Relaxed point defects in AgZnInTe3 (Cm)

Each is one defect in a periodic cell, named by the atoms that it adds and removes. Nearby atoms may have rearranged, and its site needn't be the most stable one. Unless it was free, the lattice is the bulk crystal's, which may come from another functional.

Li in place of one Zn atom (Ag16In16LiTe48Zn15, charge -1), relaxed in r2SCAN+rVV10:
96
Lattice="5.4581 8.8944 -11.5059 -5.4581 8.8944 11.5059 12.095 8.8944 5.7173" pbc="T T T"
Te 8.95 11.178 -8.267
In 6.24 11.155 -7.746
Te 5.535 8.893 -6.163
Te 12.934 15.559 -6.162
Te 5.496 13.357 -6.12
Ag 2.777 8.894 -5.785
Ag 10.174 15.56 -5.784
Te 9.419 13.339 -4.342
Zn 6.87 8.893 -3.857
Zn 14.287 15.561 -3.86
Zn 6.865 13.353 -3.831
Te 13.639 13.334 -2.557
Te 13.636 17.785 -2.552
Te 6.23 6.673 -2.534
Te 6.231 11.114 -2.534
Te 6.219 15.563 -2.513
In 3.478 6.658 -2.008
In 3.48 11.13 -2.007
In 10.894 13.347 -2.014
In 3.455 15.603 -2.005
In 10.888 17.786 -2.017
Te 2.809 4.442 -0.39
Te 2.805 8.894 -0.397
Te 10.21 11.113 -0.407
Te 2.808 13.345 -0.389
Te 10.211 15.563 -0.398
Te 2.803 17.786 -0.382
Te 10.212 20.007 -0.396
Ag 0.045 4.437 -0.02
Ag 0.045 8.895 -0.002
Ag 7.448 11.121 -0.039
Ag 0.044 13.354 -0.02
Ag 7.45 15.589 -0.021
Ag 7.449 19.99 -0.024
Te 6.687 8.892 1.39
Te 6.676 13.342 1.39
Te 14.103 15.571 1.372
Te 6.678 17.788 1.391
Te 14.104 20.004 1.374
Zn 4.121 4.459 1.947
Zn 4.137 8.891 1.915
Zn 11.549 11.111 1.904
Zn 4.121 13.325 1.947
Zn 11.556 15.566 1.903
Zn 11.556 20.003 1.905
Li 4.1 17.78 1.987
Te 3.495 6.694 3.231
Te 10.899 8.89 3.211
Te 3.497 11.089 3.233
Te 10.904 13.339 3.207
Te 3.489 15.497 3.244
Te 10.942 17.784 3.225
Te 10.905 22.231 3.207
In 8.153 8.891 3.728
In 8.147 13.354 3.723
In 8.173 17.788 3.651
In 8.148 22.222 3.721
In 0.747 6.667 3.76
In 0.749 11.12 3.759
In 0.779 15.525 3.762
Te 7.479 11.12 5.343
Te 7.484 15.585 5.332
Te 7.488 19.992 5.331
Te 0.067 8.894 5.374
Te 0.038 13.322 5.387
Ag -2.716 4.442 5.73
Ag -2.695 8.895 5.732
Ag 4.72 11.118 5.722
Ag -2.717 13.342 5.73
Ag 4.722 15.546 5.71
Ag 4.723 20.024 5.705
Te 11.378 11.111 7.143
Te 11.377 15.558 7.134
Te 3.966 17.787 7.132
Te 11.378 20.02 7.134
Te 11.377 24.466 7.145
Te 3.956 8.892 7.156
Te 3.96 13.336 7.167
Zn 8.831 11.115 7.646
Zn 8.821 15.564 7.633
Zn 8.821 20.006 7.634
Zn 1.404 8.893 7.69
Zn 1.406 13.328 7.676
Te 8.182 13.341 8.948
Te 0.757 11.118 8.991
Te 8.183 17.785 8.954
In -2.005 11.077 9.503
In 5.437 13.33 9.494
In 5.428 17.787 9.472
Te 4.75 15.565 11.098
Ag -5.398 8.894 11.48
Ag 1.991 15.561 11.465
Te 1.218 13.341 12.894
Te 8.632 15.559 12.871
Te 8.631 20.016 12.873
Zn 6.091 15.564 13.409

Li in place of one Zn atom (Ag16In16LiTe48Zn15, atomic moments summing to 0.7 μB), relaxed in r2SCAN+rVV10:
96
Lattice="5.4581 8.8944 -11.5059 -5.4581 8.8944 11.5059 12.095 8.8944 5.7173" pbc="T T T"
Te 8.946 11.177 -8.259
In 6.234 11.154 -7.733
Te 5.53 8.894 -6.15
Te 12.932 15.559 -6.153
Te 5.489 13.355 -6.11
Ag 2.775 8.896 -5.779
Ag 10.173 15.559 -5.781
Te 9.409 13.344 -4.336
Zn 6.864 8.892 -3.842
Zn 6.854 13.349 -3.816
Zn 14.285 15.562 -3.849
Te 6.224 6.672 -2.523
Te 6.223 11.113 -2.522
Te 13.636 13.338 -2.548
Te 6.215 15.564 -2.505
Te 13.634 17.784 -2.544
In 3.469 6.66 -1.996
In 3.468 11.126 -1.997
In 10.887 13.347 -2.005
In 3.45 15.6 -1.996
In 10.879 17.787 -2.009
Te 2.8 4.44 -0.38
Te 2.793 8.894 -0.382
Te 10.204 11.112 -0.398
Te 2.801 13.346 -0.381
Te 10.204 15.564 -0.388
Te 2.794 17.787 -0.378
Te 10.202 20.008 -0.385
Ag 0.04 4.438 -0.012
Ag 0.035 8.893 0.004
Ag 7.446 11.12 -0.032
Ag 0.041 13.354 -0.012
Ag 7.446 15.591 -0.015
Ag 7.444 19.984 -0.013
Te 6.682 8.891 1.394
Te 6.674 13.344 1.393
Te 14.095 15.575 1.378
Te 6.675 17.786 1.4
Te 14.093 20.003 1.378
Zn 4.13 8.889 1.929
Zn 11.545 11.114 1.916
Zn 11.544 15.57 1.922
Zn 11.543 20.002 1.923
Zn 4.115 4.458 1.956
Zn 4.117 13.323 1.956
Li 4.088 17.78 2.001
Te 3.49 6.691 3.24
Te 10.899 8.89 3.218
Te 3.494 11.09 3.241
Te 10.901 13.34 3.219
Te 10.925 17.785 3.239
Te 10.902 22.232 3.219
Te 3.486 15.494 3.252
In 8.149 8.891 3.736
In 8.142 13.349 3.734
In 8.154 17.788 3.687
In 8.143 22.224 3.734
In 0.74 6.665 3.771
In 0.742 11.121 3.768
In 0.774 15.526 3.776
Te 7.47 15.575 5.348
Te 0.06 8.894 5.382
Te 7.475 11.117 5.352
Te 0.031 13.324 5.397
Te 7.472 20.001 5.35
Ag -2.721 4.441 5.737
Ag -2.701 8.895 5.739
Ag 4.718 11.117 5.727
Ag -2.722 13.347 5.737
Ag 4.71 15.542 5.72
Ag 4.71 20.029 5.716
Te 11.38 11.11 7.147
Te 11.371 15.556 7.14
Te 3.96 17.787 7.133
Te 11.373 20.021 7.137
Te 11.379 24.467 7.149
Te 3.951 8.89 7.157
Te 3.95 13.33 7.17
Zn 1.397 8.893 7.699
Zn 8.829 11.111 7.656
Zn 1.395 13.328 7.69
Zn 8.815 15.559 7.651
Zn 8.818 20.008 7.652
Te 0.755 11.115 9.003
Te 8.178 13.334 8.957
Te 8.179 17.784 8.961
In -2.01 11.08 9.511
In 5.428 13.329 9.502
In 5.424 17.786 9.479
Te 4.745 15.565 11.106
Ag -5.405 8.893 11.484
Ag 1.988 15.558 11.472
Te 1.214 13.337 12.901
Te 8.629 15.559 12.874
Te 8.628 20.017 12.875
Zn 6.087 15.562 13.42

One Ag vacancy (Ag9In10Te30Zn10), relaxed in r2SCAN+rVV10:
59
Lattice="-5.4581 0 11.5059 15.5991 -11.1179 -17.2768 15.5991 11.1179 -17.2768" pbc="T T T"
Zn 25.183 -2.141 -26.813
Zn 25.183 2.141 -26.813
Te 24.64 0 -25.368
Zn 22.553 -2.217 -21.142
Zn 22.553 2.217 -21.142
Te 21.812 0 -19.816
In 19.098 -4.447 -19.259
In 19.066 0 -19.277
In 19.098 4.447 -19.259
Te 18.38 -6.68 -17.662
Te 18.38 6.68 -17.662
Te 18.398 -2.22 -17.642
Te 18.398 2.22 -17.642
Ag 15.62 -2.254 -17.285
Ag 15.62 2.254 -17.285
Ag 15.583 -6.811 -17.215
Ag 15.583 6.811 -17.215
Te 14.927 -9.159 -15.958
Te 14.927 9.159 -15.958
Te 14.878 -4.5 -15.867
Te 14.897 0 -15.861
Te 14.878 4.5 -15.867
In 16.36 -4.438 -13.521
In 16.422 0 -13.543
In 16.36 4.438 -13.521
Te 15.653 -6.681 -11.932
Te 15.668 -2.212 -11.914
Te 15.668 2.212 -11.914
Te 15.653 6.681 -11.932
Ag 12.883 -6.667 -11.527
Ag 12.904 -2.22 -11.526
Ag 12.904 2.22 -11.526
Ag 12.883 6.667 -11.527
Te 12.144 -8.895 -10.086
Te 12.136 -4.441 -10.085
Te 12.106 0 -10.104
Te 12.136 4.441 -10.085
Te 12.144 8.895 -10.086
Zn 9.523 0 -9.669
Zn 9.57 -4.447 -9.576
Zn 9.57 4.447 -9.576
Te 8.968 -6.691 -8.264
Te 8.936 -2.216 -8.275
Te 8.936 2.216 -8.275
Te 8.968 6.691 -8.264
Zn 6.86 -4.439 -3.851
Zn 6.86 4.439 -3.851
Zn 6.878 0 -3.843
Te 6.249 -6.681 -2.544
Te 6.227 -2.219 -2.52
Te 6.227 2.219 -2.52
Te 6.249 6.681 -2.544
In 3.475 -2.164 -1.958
In 3.475 2.164 -1.958
Te 2.603 0 -0.375
In 0.703 -2.217 3.69
In 0.703 2.217 3.69
Te 0.07 0 5.364
Ag -2.707 0 5.734
